Relaxed structures from a DFT study of the fcc Cu(001) / Si-terminated fluorite CoSi2(001) junction

They can include metastable forms and reference structures, such as a clean host or a free molecule. Learned potentials proposed many of the starting structures, and made any amorphous part.

The stack (16 Co, 63 Cu and 32 Si atoms), relaxed in r2SCAN under constraints:
111
Lattice="7.5512 0 0 0 7.5512 0 0 0 36" pbc="T T F"
Cu 1.259 1.259 6.5
Cu 3.776 1.259 6.5
Cu 6.293 1.259 6.5
Cu 1.259 3.776 6.5
Cu 3.776 3.776 6.5
Cu 6.293 3.776 6.5
Cu 1.259 6.293 6.5
Cu 3.776 6.293 6.5
Cu 6.293 6.293 6.5
Cu 0 0 8.299
Cu 2.517 0 8.299
Cu 5.034 0 8.299
Cu 0 2.517 8.299
Cu 2.517 2.517 8.299
Cu 5.034 2.517 8.299
Cu 0 5.034 8.299
Cu 2.517 5.034 8.299
Cu 5.034 5.034 8.299
Cu 1.259 1.259 10.099
Cu 3.776 1.259 10.099
Cu 6.293 1.259 10.099
Cu 1.259 3.776 10.099
Cu 3.776 3.776 10.099
Cu 6.293 3.776 10.099
Cu 1.259 6.293 10.099
Cu 3.776 6.293 10.099
Cu 6.293 6.293 10.099
Cu 0.003 0.003 11.9
Cu 2.515 0.003 11.9
Cu 5.035 0.005 11.9
Cu 0.003 2.514 11.9
Cu 2.515 2.514 11.9
Cu 5.035 2.512 11.9
Cu 0.005 5.034 11.9
Cu 2.514 5.034 11.9
Cu 5.035 5.034 11.905
Cu 1.26 1.258 13.712
Cu 3.771 1.258 13.712
Cu 6.3 1.258 13.711
Cu 1.26 3.769 13.711
Cu 3.764 3.763 13.684
Cu 6.308 3.762 13.684
Cu 1.259 6.298 13.711
Cu 3.763 6.305 13.684
Cu 6.307 6.305 13.684
Cu 5.036 5.033 15.42
Cu 0.015 0.013 15.535
Cu 2.503 0.013 15.535
Cu 0.015 2.501 15.535
Cu 2.506 2.504 15.533
Cu 5.037 2.542 15.474
Cu 2.543 5.035 15.475
Cu 7.529 5.033 15.475
Cu 5.035 7.526 15.474
Cu 3.817 1.26 17.248
Cu 1.263 3.815 17.249
Cu 6.251 1.256 17.254
Cu 3.812 3.809 17.32
Cu 6.266 3.805 17.322
Cu 1.259 6.249 17.256
Cu 3.808 6.264 17.321
Cu 6.261 6.259 17.317
Cu 1.261 1.26 17.696
Si 5.04 2.977 19.264
Si 2.982 5.039 19.263
Si 7.1 5.043 19.261
Si 5.044 7.102 19.261
Si 3.094 1.264 19.423
Si 6.988 1.264 19.425
Si 1.265 3.09 19.423
Si 1.265 6.99 19.425
Co 3.174 3.173 20.629
Co 6.907 3.175 20.628
Co 3.176 6.906 20.628
Co 6.908 6.908 20.633
Si 3.167 1.264 22.012
Si 6.916 1.266 22.013
Si 1.265 3.166 22.01
Si 5.041 3.177 22.002
Si 3.178 5.04 22.004
Si 6.905 5.041 22.004
Si 1.267 6.915 22.01
Si 5.041 6.904 22.002
Co 1.266 1.265 23.289
Co 5.041 1.265 23.309
Co 1.266 5.041 23.309
Co 5.041 5.04 23.353
Si 3.148 1.265 24.633
Si 6.936 1.265 24.633
Si 1.266 3.147 24.636
Si 5.042 3.142 24.641
Si 3.144 5.041 24.639
Si 6.94 5.041 24.638
Si 1.266 6.935 24.636
Si 5.042 6.939 24.641
Co 3.154 3.153 25.954
Co 6.93 3.153 25.954
Co 3.154 6.929 25.954
Co 6.93 6.929 25.954
Si 3.154 1.265 27.276
Si 6.93 1.265 27.276
Si 1.267 3.153 27.276
Si 5.042 3.153 27.276
Si 3.154 5.041 27.276
Si 6.93 5.041 27.276
Si 1.267 6.929 27.276
Si 5.042 6.929 27.276
Co 1.267 1.265 28.598
Co 5.042 1.265 28.598
Co 1.267 5.041 28.598
Co 5.042 5.041 28.598

The stack (16 Co, 63 Cu and 32 Si atoms), relaxed in r2SCAN under constraints:
111
Lattice="7.5512 0 0 0 7.5512 0 0 0 36" pbc="T T F"
Cu 1.259 1.259 6.5
Cu 3.776 1.259 6.5
Cu 6.293 1.259 6.5
Cu 1.259 3.776 6.5
Cu 3.776 3.776 6.5
Cu 6.293 3.776 6.5
Cu 1.259 6.293 6.5
Cu 3.776 6.293 6.5
Cu 6.293 6.293 6.5
Cu 0 0 8.299
Cu 2.517 0 8.299
Cu 5.034 0 8.299
Cu 0 2.517 8.299
Cu 2.517 2.517 8.299
Cu 5.034 2.517 8.299
Cu 0 5.034 8.299
Cu 2.517 5.034 8.299
Cu 5.034 5.034 8.299
Cu 1.259 1.259 10.099
Cu 3.776 1.259 10.099
Cu 6.293 1.259 10.099
Cu 1.259 3.776 10.099
Cu 3.776 3.776 10.099
Cu 6.293 3.776 10.099
Cu 1.259 6.293 10.099
Cu 3.776 6.293 10.099
Cu 6.293 6.293 10.099
Cu 0 0.006 11.903
Cu 2.519 0.005 11.903
Cu 5.032 0.005 11.903
Cu 0 2.513 11.903
Cu 2.52 2.516 11.903
Cu 5.032 2.516 11.903
Cu 0 5.035 11.906
Cu 2.521 5.035 11.903
Cu 5.03 5.035 11.903
Cu 1.264 1.261 13.716
Cu 3.776 1.264 13.717
Cu 6.287 1.261 13.716
Cu 1.272 3.765 13.689
Cu 3.776 3.774 13.716
Cu 6.279 3.765 13.689
Cu 1.271 6.306 13.688
Cu 3.776 6.301 13.714
Cu 6.28 6.306 13.688
Cu 0 5.035 15.428
Cu 2.529 0.019 15.536
Cu 5.022 0.02 15.536
Cu 0 2.543 15.481
Cu 2.532 2.509 15.545
Cu 5.019 2.51 15.545
Cu 2.493 5.038 15.482
Cu 5.058 5.039 15.482
Cu 0 7.527 15.48
Cu 1.218 1.257 17.258
Cu 6.334 1.258 17.258
Cu 1.227 3.807 17.33
Cu 3.776 3.834 17.27
Cu 6.326 3.809 17.329
Cu 1.228 6.263 17.33
Cu 3.775 6.27 17.251
Cu 6.322 6.264 17.331
Cu 3.776 1.271 17.703
Si 7.55 2.985 19.282
Si 2.057 5.031 19.274
Si 5.493 5.03 19.274
Si 0 7.108 19.266
Si 1.946 1.262 19.434
Si 5.604 1.262 19.434
Si 3.775 3.087 19.438
Si 3.775 6.985 19.43
Co 1.866 3.168 20.645
Co 5.684 3.168 20.646
Co 1.866 6.901 20.638
Co 5.685 6.901 20.637
Si 1.874 1.257 22.025
Si 5.676 1.257 22.026
Si 0 3.17 22.018
Si 3.775 3.161 22.025
Si 1.864 5.036 22.017
Si 5.687 5.036 22.017
Si 0 6.898 22.013
Si 3.775 6.909 22.021
Co 0 1.257 23.323
Co 3.775 1.258 23.303
Co 3.775 5.036 23.324
Co 0 5.035 23.367
Si 1.893 1.26 24.648
Si 5.657 1.26 24.648
Si 0 3.136 24.656
Si 3.775 3.141 24.651
Si 1.898 5.036 24.654
Si 5.653 5.036 24.654
Si 0 6.932 24.657
Si 3.775 6.929 24.652
Co 1.888 3.148 25.971
Co 5.663 3.148 25.971
Co 1.888 6.923 25.971
Co 5.663 6.923 25.971
Si 1.888 1.26 27.293
Si 5.663 1.26 27.293
Si 0 3.148 27.293
Si 3.775 3.148 27.293
Si 1.888 5.035 27.293
Si 5.663 5.035 27.293
Si 0 6.923 27.293
Si 3.775 6.923 27.293
Co 0 1.26 28.615
Co 3.775 1.26 28.615
Co 0 5.035 28.615
Co 3.775 5.035 28.615

The stack (16 Co, 62 Cu and 32 Si atoms), relaxed in r2SCAN under constraints:
110
Lattice="7.5512 0 0 0 7.5512 0 0 0 36" pbc="T T F"
Cu 1.259 1.259 6.5
Cu 3.776 1.259 6.5
Cu 6.293 1.259 6.5
Cu 1.259 3.776 6.5
Cu 3.776 3.776 6.5
Cu 6.293 3.776 6.5
Cu 1.259 6.293 6.5
Cu 3.776 6.293 6.5
Cu 6.293 6.293 6.5
Cu 0 0 8.299
Cu 2.517 0 8.299
Cu 5.034 0 8.299
Cu 0 2.517 8.299
Cu 2.517 2.517 8.299
Cu 5.034 2.517 8.299
Cu 0 5.034 8.299
Cu 2.517 5.034 8.299
Cu 5.034 5.034 8.299
Cu 1.259 1.259 10.099
Cu 3.776 1.259 10.099
Cu 6.293 1.259 10.099
Cu 1.259 3.776 10.099
Cu 3.776 3.776 10.099
Cu 6.293 3.776 10.099
Cu 1.259 6.293 10.099
Cu 3.776 6.293 10.099
Cu 6.293 6.293 10.099
Cu 2.518 0.001 11.908
Cu 5.04 0.001 11.906
Cu 7.547 0.001 11.906
Cu 2.518 2.523 11.893
Cu 5.039 2.521 11.902
Cu 7.549 2.52 11.902
Cu 2.518 5.03 11.893
Cu 5.039 5.032 11.902
Cu 7.548 5.032 11.902
Cu 1.252 1.281 13.686
Cu 3.788 1.281 13.686
Cu 6.295 1.269 13.719
Cu 1.258 3.777 13.706
Cu 3.781 3.777 13.706
Cu 6.295 3.777 13.721
Cu 1.251 6.273 13.685
Cu 3.787 6.273 13.686
Cu 6.294 6.284 13.719
Cu 2.52 0.002 15.414
Cu 0.043 0.001 15.45
Cu 4.999 0.003 15.45
Cu 2.522 2.524 15.481
Cu 0.006 2.557 15.544
Cu 5.038 2.558 15.545
Cu 0.005 4.996 15.543
Cu 2.518 5.034 15.481
Cu 5.032 4.995 15.544
Cu 6.301 1.208 17.194
Cu 6.294 6.343 17.185
Cu 1.303 1.264 17.273
Cu 3.747 1.268 17.276
Cu 1.295 6.289 17.279
Cu 3.742 6.295 17.274
Cu 2.531 3.782 17.649
Cu 6.302 3.78 17.582
Si 0.422 0.015 19.16
Si 4.639 0.007 19.156
Si 2.526 1.962 19.248
Si 0.661 3.785 19.235
Si 4.397 3.784 19.236
Si 2.532 5.604 19.249
Si 6.305 2.031 19.306
Si 6.304 5.539 19.304
Co 0.645 1.88 20.517
Co 4.411 1.876 20.512
Co 0.647 5.696 20.508
Co 4.413 5.692 20.514
Si 0.654 0.011 21.889
Si 4.407 0.01 21.889
Si 2.53 1.879 21.885
Si 6.304 1.889 21.899
Si 0.649 3.789 21.878
Si 4.412 3.785 21.878
Si 2.529 5.695 21.884
Si 6.306 5.684 21.898
Co 2.53 0.011 23.22
Co 6.306 0.011 23.201
Co 2.53 3.787 23.182
Co 6.306 3.787 23.178
Si 0.638 0.012 24.52
Si 4.423 0.012 24.519
Si 2.531 1.909 24.522
Si 6.307 1.907 24.521
Si 0.641 3.788 24.512
Si 4.42 3.788 24.512
Si 2.532 5.665 24.522
Si 6.307 5.668 24.521
Co 0.644 1.9 25.835
Co 4.42 1.9 25.835
Co 0.644 5.676 25.835
Co 4.42 5.676 25.835
Si 0.644 0.013 27.157
Si 4.42 0.013 27.157
Si 2.532 1.9 27.157
Si 6.307 1.9 27.157
Si 0.644 3.788 27.157
Si 4.42 3.788 27.157
Si 2.532 5.676 27.157
Si 6.307 5.676 27.157
Co 2.532 0.013 28.478
Co 6.307 0.013 28.478
Co 2.532 3.788 28.478
Co 6.307 3.788 28.478

The stack (16 Co, 62 Cu and 32 Si atoms), relaxed in r2SCAN under constraints:
110
Lattice="7.5512 0 0 0 7.5512 0 0 0 36" pbc="T T F"
Cu 1.259 1.259 6.5
Cu 3.776 1.259 6.5
Cu 6.293 1.259 6.5
Cu 1.259 3.776 6.5
Cu 3.776 3.776 6.5
Cu 6.293 3.776 6.5
Cu 1.259 6.293 6.5
Cu 3.776 6.293 6.5
Cu 6.293 6.293 6.5
Cu 0 0 8.299
Cu 2.517 0 8.299
Cu 5.034 0 8.299
Cu 0 2.517 8.299
Cu 2.517 2.517 8.299
Cu 5.034 2.517 8.299
Cu 0 5.034 8.299
Cu 2.517 5.034 8.299
Cu 5.034 5.034 8.299
Cu 1.259 1.259 10.099
Cu 3.776 1.259 10.099
Cu 6.293 1.259 10.099
Cu 1.259 3.776 10.099
Cu 3.776 3.776 10.099
Cu 6.293 3.776 10.099
Cu 1.259 6.293 10.099
Cu 3.776 6.293 10.099
Cu 6.293 6.293 10.099
Cu 2.516 0.001 11.906
Cu 2.526 2.521 11.904
Cu 5.025 2.512 11.902
Cu 7.55 2.515 11.907
Cu 0.003 5.044 11.903
Cu 2.529 5.047 11.898
Cu 5.033 5.035 11.904
Cu 5.022 7.54 11.906
Cu 7.546 7.542 11.903
Cu 6.251 1.218 13.678
Cu 1.266 1.251 13.677
Cu 3.761 1.253 13.731
Cu 1.299 3.817 13.666
Cu 3.782 3.786 13.729
Cu 6.282 3.782 13.675
Cu 1.268 6.301 13.729
Cu 3.773 6.292 13.729
Cu 6.285 6.278 13.731
Cu 0.003 2.521 15.31
Cu 7.47 0.031 15.48
Cu 2.479 0.054 15.526
Cu 5.066 2.437 15.482
Cu 2.469 2.586 15.51
Cu 0.067 4.986 15.508
Cu 5.086 4.995 15.523
Cu 2.582 5.103 15.594
Cu 4.971 7.488 15.605
Cu 3.627 1.319 17.279
Cu 0.923 1.466 17.265
Cu 6.503 3.438 17.265
Cu 3.959 3.703 17.259
Cu 6.351 6.139 17.275
Cu 1.184 6.479 17.257
Cu 1.406 3.923 17.492
Cu 3.753 6.269 17.669
Si 0.046 0.451 19.205
Si 5.486 2.56 19.204
Si 1.929 2.309 19.267
Si 7.342 4.442 19.266
Si 3.74 0.51 19.397
Si 3.711 4.421 19.409
Si 1.904 6.229 19.408
Si 5.546 6.254 19.396
Co 5.691 0.653 20.521
Co 1.744 4.262 20.498
Co 1.874 0.526 20.693
Co 5.559 4.388 20.692
Si 3.777 0.588 21.984
Si 7.512 0.584 21.969
Si 1.809 2.443 21.975
Si 5.621 2.474 21.971
Si 3.658 4.325 21.987
Si 7.477 4.324 21.972
Si 1.808 6.175 21.988
Si 5.623 6.291 21.986
Co 3.715 2.458 23.29
Co 7.493 2.456 23.318
Co 3.715 6.231 23.268
Co 7.493 6.229 23.29
Si 3.718 0.563 24.614
Si 7.493 0.561 24.615
Si 1.835 2.453 24.616
Si 5.598 2.458 24.612
Si 7.488 4.349 24.619
Si 3.716 4.35 24.617
Si 1.834 6.232 24.614
Si 5.598 6.234 24.611
Co 1.828 0.568 25.931
Co 5.604 0.568 25.931
Co 1.828 4.344 25.931
Co 5.604 4.344 25.931
Si 3.716 0.568 27.253
Si 7.491 0.568 27.253
Si 1.828 2.456 27.253
Si 5.604 2.456 27.253
Si 3.716 4.344 27.253
Si 7.491 4.344 27.253
Si 1.828 6.231 27.253
Si 5.604 6.231 27.253
Co 3.716 2.456 28.575
Co 7.491 2.456 28.575
Co 3.716 6.231 28.575
Co 7.491 6.231 28.575

The stack (16 Co, 63 Cu and 32 Si atoms), relaxed in r2SCAN under constraints:
111
Lattice="7.5512 0 0 0 7.5512 0 0 0 36" pbc="T T F"
Cu 1.259 1.259 6.5
Cu 3.776 1.259 6.5
Cu 6.293 1.259 6.5
Cu 1.259 3.776 6.5
Cu 3.776 3.776 6.5
Cu 6.293 3.776 6.5
Cu 1.259 6.293 6.5
Cu 3.776 6.293 6.5
Cu 6.293 6.293 6.5
Cu 0 0 8.299
Cu 2.517 0 8.299
Cu 5.034 0 8.299
Cu 0 2.517 8.299
Cu 2.517 2.517 8.299
Cu 5.034 2.517 8.299
Cu 0 5.034 8.299
Cu 2.517 5.034 8.299
Cu 5.034 5.034 8.299
Cu 1.259 1.259 10.099
Cu 3.776 1.259 10.099
Cu 6.293 1.259 10.099
Cu 1.259 3.776 10.099
Cu 3.776 3.776 10.099
Cu 6.293 3.776 10.099
Cu 1.259 6.293 10.099
Cu 3.776 6.293 10.099
Cu 6.293 6.293 10.099
Cu 0.001 0 11.905
Cu 2.517 0 11.904
Cu 0.001 2.517 11.904
Cu 2.517 2.517 11.904
Cu 5.035 2.52 11.908
Cu 2.521 5.034 11.899
Cu 5.035 5.034 11.876
Cu 7.548 5.034 11.9
Cu 5.035 7.549 11.908
Cu 1.259 1.259 13.733
Cu 3.76 1.259 13.687
Cu 6.309 1.259 13.688
Cu 1.26 3.779 13.687
Cu 3.793 3.809 13.708
Cu 6.278 3.809 13.708
Cu 1.26 6.29 13.687
Cu 3.793 6.261 13.708
Cu 6.278 6.261 13.708
Cu 5.035 2.524 15.434
Cu 5.035 7.546 15.433
Cu 2.551 2.589 15.474
Cu 7.519 2.59 15.475
Cu 0.044 5.035 15.507
Cu 2.477 5.035 15.507
Cu 2.552 7.481 15.473
Cu 7.519 7.48 15.474
Cu 5.037 5.035 15.728
Cu 1.26 1.259 17.004
Cu 3.748 1.26 17.192
Cu 6.322 1.26 17.188
Cu 1.264 3.608 17.517
Cu 1.264 6.46 17.51
Cu 3.324 5.037 17.747
Cu 6.756 5.037 17.749
Cu 5.039 3.29 17.811
Cu 5.039 6.784 17.811
Si 1.265 1.269 19.269
Si 5.042 1.264 19.3
Si 3.104 3.153 19.312
Si 6.978 3.151 19.31
Si 3.101 6.929 19.308
Si 6.98 6.931 19.306
Si 1.266 5.04 19.406
Si 5.04 5.04 19.47
Co 3.14 1.265 20.552
Co 6.942 1.265 20.553
Co 3.14 5.041 20.644
Co 6.942 5.041 20.641
Si 5.041 1.265 21.948
Si 1.266 1.265 21.965
Si 3.155 3.134 21.974
Si 6.928 3.135 21.974
Si 1.265 5.041 22.015
Si 5.041 5.042 22.009
Si 3.155 6.948 21.974
Si 6.928 6.948 21.974
Co 1.266 3.144 23.281
Co 5.042 3.143 23.278
Co 1.266 6.938 23.282
Co 5.042 6.939 23.278
Si 1.267 1.266 24.614
Si 5.042 1.266 24.613
Si 3.154 3.154 24.608
Si 6.929 3.154 24.608
Si 1.267 5.041 24.613
Si 5.042 5.041 24.613
Si 3.154 6.929 24.608
Si 6.929 6.929 24.608
Co 3.155 1.266 25.926
Co 6.93 1.266 25.926
Co 3.155 5.042 25.926
Co 6.93 5.042 25.926
Si 1.267 1.266 27.248
Si 5.042 1.266 27.248
Si 3.155 3.154 27.248
Si 6.93 3.154 27.248
Si 1.267 5.042 27.248
Si 5.042 5.042 27.248
Si 3.155 6.929 27.248
Si 6.93 6.929 27.248
Co 1.267 3.154 28.57
Co 5.042 3.154 28.57
Co 1.267 6.929 28.57
Co 5.042 6.929 28.57

The stack (16 Co, 61 Cu and 32 Si atoms), relaxed in r2SCAN under constraints:
109
Lattice="7.5512 0 0 0 7.5512 0 0 0 36" pbc="T T F"
Cu 1.259 1.259 6.5
Cu 3.776 1.259 6.5
Cu 6.293 1.259 6.5
Cu 1.259 3.776 6.5
Cu 3.776 3.776 6.5
Cu 6.293 3.776 6.5
Cu 1.259 6.293 6.5
Cu 3.776 6.293 6.5
Cu 6.293 6.293 6.5
Cu 0 0 8.299
Cu 2.517 0 8.299
Cu 5.034 0 8.299
Cu 0 2.517 8.299
Cu 2.517 2.517 8.299
Cu 5.034 2.517 8.299
Cu 0 5.034 8.299
Cu 2.517 5.034 8.299
Cu 5.034 5.034 8.299
Cu 1.259 1.259 10.099
Cu 3.776 1.259 10.099
Cu 6.293 1.259 10.099
Cu 1.259 3.776 10.099
Cu 3.776 3.776 10.099
Cu 6.293 3.776 10.099
Cu 1.259 6.293 10.099
Cu 3.776 6.293 10.099
Cu 6.293 6.293 10.099
Cu 0 2.516 11.912
Cu 2.523 2.516 11.9
Cu 5.028 2.516 11.9
Cu 0 5.039 11.9
Cu 2.523 5.038 11.904
Cu 5.029 5.038 11.904
Cu 0 7.545 11.9
Cu 2.522 7.546 11.905
Cu 5.029 7.546 11.905
Cu 1.277 1.238 13.689
Cu 3.776 1.248 13.717
Cu 6.274 1.238 13.689
Cu 1.278 3.793 13.687
Cu 3.776 3.785 13.716
Cu 6.274 3.793 13.687
Cu 1.269 6.292 13.715
Cu 3.776 6.292 13.741
Cu 6.283 6.291 13.715
Cu 0 2.516 15.403
Cu -0.001 0.005 15.454
Cu 2.507 2.517 15.454
Cu 5.045 2.516 15.454
Cu 0.001 5.02 15.452
Cu 2.543 5.059 15.57
Cu 5.01 5.058 15.57
Cu 2.544 7.524 15.573
Cu 5.006 7.523 15.571
Cu 1.247 1.267 17.224
Cu 6.3 1.261 17.228
Cu 1.256 3.768 17.232
Cu 6.301 3.764 17.229
Cu 3.778 6.279 17.495
Cu 3.777 2.491 17.568
Cu 0.002 6.281 17.568
Si 3.778 0.579 19.097
Si 3.778 4.42 19.092
Si 1.921 6.277 19.094
Si 5.634 6.277 19.095
Si 0.004 0.523 19.162
Si 1.982 2.497 19.163
Si 5.573 2.502 19.164
Si 7.55 4.484 19.166
Co 1.891 0.611 20.402
Co 5.666 0.613 20.399
Co 1.889 4.387 20.394
Co 5.664 4.389 20.399
Si 0.003 0.615 21.777
Si 3.779 0.61 21.767
Si 1.885 2.5 21.779
Si 5.67 2.5 21.779
Si 0.002 4.382 21.776
Si 3.777 4.387 21.766
Si 1.891 6.274 21.77
Si 5.665 6.276 21.77
Co 0.003 2.499 23.09
Co 3.778 2.499 23.08
Co 0.003 6.273 23.08
Co 3.778 6.274 23.076
Si 0.003 0.606 24.41
Si 3.778 0.608 24.407
Si 1.894 2.497 24.407
Si 5.662 2.497 24.407
Si 0.003 4.389 24.411
Si 3.778 4.388 24.407
Si 1.893 6.273 24.404
Si 5.664 6.273 24.403
Co 1.891 0.609 25.723
Co 5.666 0.609 25.723
Co 1.891 4.385 25.723
Co 5.666 4.385 25.723
Si 0.003 0.609 27.045
Si 3.778 0.609 27.045
Si 1.891 2.497 27.045
Si 5.666 2.497 27.045
Si 0.003 4.385 27.045
Si 3.778 4.385 27.045
Si 1.891 6.273 27.045
Si 5.666 6.273 27.045
Co 0.003 2.497 28.367
Co 3.778 2.497 28.367
Co 0.003 6.273 28.367
Co 3.778 6.273 28.367

The stack (16 Co, 63 Cu and 32 Si atoms), relaxed in r2SCAN under constraints:
111
Lattice="7.5512 0 0 0 7.5512 0 0 0 36" pbc="T T F"
Cu 1.259 1.259 6.5
Cu 3.776 1.259 6.5
Cu 6.293 1.259 6.5
Cu 1.259 3.776 6.5
Cu 3.776 3.776 6.5
Cu 6.293 3.776 6.5
Cu 1.259 6.293 6.5
Cu 3.776 6.293 6.5
Cu 6.293 6.293 6.5
Cu 0 0 8.299
Cu 2.517 0 8.299
Cu 5.034 0 8.299
Cu 0 2.517 8.299
Cu 2.517 2.517 8.299
Cu 5.034 2.517 8.299
Cu 0 5.034 8.299
Cu 2.517 5.034 8.299
Cu 5.034 5.034 8.299
Cu 1.259 1.259 10.099
Cu 3.776 1.259 10.099
Cu 6.293 1.259 10.099
Cu 1.259 3.776 10.099
Cu 3.776 3.776 10.099
Cu 6.293 3.776 10.099
Cu 1.259 6.293 10.099
Cu 3.776 6.293 10.099
Cu 6.293 6.293 10.099
Cu 0 0 11.906
Cu 2.521 0 11.902
Cu 5.03 0 11.902
Cu 0 2.522 11.902
Cu 2.52 2.52 11.902
Cu 5.032 2.52 11.902
Cu 0 5.029 11.902
Cu 2.52 5.031 11.902
Cu 5.032 5.031 11.902
Cu 1.272 1.271 13.687
Cu 3.776 1.264 13.714
Cu 6.279 1.271 13.687
Cu 1.264 3.776 13.714
Cu 3.776 3.776 13.715
Cu 6.287 3.776 13.714
Cu 1.272 6.28 13.687
Cu 3.776 6.287 13.714
Cu 6.279 6.281 13.687
Cu 0 0 15.425
Cu 2.493 0 15.479
Cu 5.058 0.001 15.479
Cu 0 2.493 15.478
Cu 2.531 2.53 15.538
Cu 5.02 2.531 15.539
Cu 2.53 5.021 15.537
Cu 5.021 5.02 15.538
Cu 0 5.06 15.478
Cu 1.227 1.228 17.326
Cu 3.775 1.216 17.26
Cu 6.324 1.228 17.326
Cu 1.218 3.776 17.255
Cu 6.335 3.776 17.257
Cu 1.227 6.324 17.327
Cu 3.775 6.332 17.254
Cu 6.323 6.325 17.327
Cu 3.775 3.777 17.699
Si 2.061 0.006 19.268
Si 5.487 0.006 19.267
Si 7.549 2.069 19.267
Si 7.549 5.491 19.268
Si 3.774 1.955 19.43
Si 1.946 3.78 19.429
Si 5.601 3.78 19.43
Si 3.774 5.605 19.428
Co 1.864 1.871 20.635
Co 5.683 1.871 20.635
Co 1.864 5.69 20.633
Co 5.683 5.69 20.633
Si 1.861 0.005 22.01
Si 5.686 0.005 22.01
Si 3.774 1.879 22.017
Si 7.55 1.869 22.009
Si 1.872 3.781 22.019
Si 5.675 3.781 22.019
Si 3.774 5.682 22.016
Si 7.549 5.693 22.008
Co 3.774 0.005 23.311
Co 3.774 3.781 23.291
Co 7.549 3.781 23.312
Co 7.549 0.005 23.356
Si 1.896 0.005 24.641
Si 5.651 0.005 24.641
Si 3.774 1.899 24.638
Si 7.549 1.903 24.643
Si 1.892 3.781 24.636
Si 5.656 3.781 24.636
Si 3.774 5.663 24.638
Si 7.549 5.659 24.643
Co 1.886 1.893 25.965
Co 5.661 1.893 25.965
Co 1.886 5.669 25.965
Co 5.661 5.669 25.965
Si 1.886 0.005 27.287
Si 5.661 0.005 27.287
Si 3.774 1.893 27.287
Si 7.549 1.893 27.287
Si 1.886 3.781 27.287
Si 5.661 3.781 27.287
Si 3.774 5.669 27.287
Si 7.549 5.669 27.287
Co 3.774 0.005 28.608
Co 7.549 0.005 28.608
Co 3.774 3.781 28.608
Co 7.549 3.781 28.608

One of the parted halves (63 Cu atoms), relaxed in r2SCAN with the first 27 atoms held:
63
Lattice="7.5512 0 0 0 7.5512 0 0 0 36" pbc="T T F"
Cu 1.259 1.259 6.5
Cu 3.776 1.259 6.5
Cu 6.293 1.259 6.5
Cu 1.259 3.776 6.5
Cu 3.776 3.776 6.5
Cu 6.293 3.776 6.5
Cu 1.259 6.293 6.5
Cu 3.776 6.293 6.5
Cu 6.293 6.293 6.5
Cu 0 0 8.299
Cu 2.517 0 8.299
Cu 5.034 0 8.299
Cu 0 2.517 8.299
Cu 2.517 2.517 8.299
Cu 5.034 2.517 8.299
Cu 0 5.034 8.299
Cu 2.517 5.034 8.299
Cu 5.034 5.034 8.299
Cu 1.259 1.259 10.099
Cu 3.776 1.259 10.099
Cu 6.293 1.259 10.099
Cu 1.259 3.776 10.099
Cu 3.776 3.776 10.099
Cu 6.293 3.776 10.099
Cu 1.259 6.293 10.099
Cu 3.776 6.293 10.099
Cu 6.293 6.293 10.099
Cu 2.516 0.001 11.906
Cu 5.033 0.001 11.904
Cu 7.549 0.001 11.906
Cu 2.515 2.518 11.905
Cu 5.032 2.519 11.905
Cu 7.549 2.518 11.906
Cu 2.515 5.035 11.905
Cu 5.033 5.036 11.906
Cu 7.55 5.034 11.905
Cu 1.256 1.26 13.711
Cu 3.773 1.26 13.712
Cu 6.289 1.26 13.712
Cu 1.257 3.777 13.711
Cu 3.773 3.777 13.712
Cu 6.29 3.777 13.711
Cu 1.257 6.294 13.712
Cu 3.774 6.294 13.711
Cu 6.292 6.295 13.712
Cu 2.516 0.002 15.52
Cu 5.033 0.001 15.52
Cu 7.55 0.001 15.52
Cu 2.515 2.519 15.519
Cu 5.032 2.519 15.519
Cu 7.549 2.518 15.519
Cu 2.515 5.037 15.52
Cu 5.032 5.036 15.519
Cu 7.549 5.036 15.519
Cu 1.255 1.259 17.263
Cu 3.774 1.261 17.264
Cu 6.29 1.26 17.265
Cu 1.256 3.776 17.263
Cu 3.774 3.778 17.264
Cu 6.292 3.778 17.263
Cu 1.256 6.293 17.264
Cu 3.773 6.295 17.264
Cu 6.291 6.294 17.265

One of the parted halves (16 Co and 32 Si atoms), relaxed in r2SCAN with the first 16 atoms held:
48
Lattice="7.5512 0 0 0 7.5512 0 0 0 36" pbc="T T F"
Co 1.886 1.893 25.965
Co 5.661 1.893 25.965
Co 1.886 5.669 25.965
Co 5.661 5.669 25.965
Si 1.886 0.005 27.287
Si 5.661 0.005 27.287
Si 3.774 1.893 27.287
Si 7.549 1.893 27.287
Si 1.886 3.781 27.287
Si 5.661 3.781 27.287
Si 3.774 5.669 27.287
Si 7.549 5.669 27.287
Co 3.774 0.005 28.608
Co 7.549 0.005 28.608
Co 3.774 3.781 28.608
Co 7.549 3.781 28.608
Si 1.885 0.241 19.52
Si 0.233 1.893 19.521
Si 3.539 1.896 19.52
Si 1.888 3.547 19.52
Si 5.663 4.017 19.521
Si 4.009 5.671 19.52
Si 7.314 5.668 19.52
Si 5.66 7.322 19.52
Co 5.662 1.894 20.406
Co 1.886 5.67 20.405
Co 1.886 1.894 21.334
Co 5.662 5.669 21.333
Si 5.906 0.182 22.027
Si 3.95 1.649 22.027
Si 7.374 2.138 22.028
Si 5.417 3.605 22.027
Si 1.642 3.958 22.027
Si 3.598 5.425 22.027
Si 0.174 5.914 22.027
Si 2.13 7.381 22.027
Co 0.293 0.3 23.271
Co 3.48 3.487 23.271
Co 7.255 4.076 23.271
Co 4.068 7.263 23.271
Si 5.839 0.049 24.675
Si 3.817 1.715 24.675
Si 7.506 2.072 24.675
Si 5.484 3.738 24.675
Si 1.708 3.824 24.675
Si 3.731 5.491 24.675
Si 0.041 5.847 24.675
Si 2.064 7.513 24.675
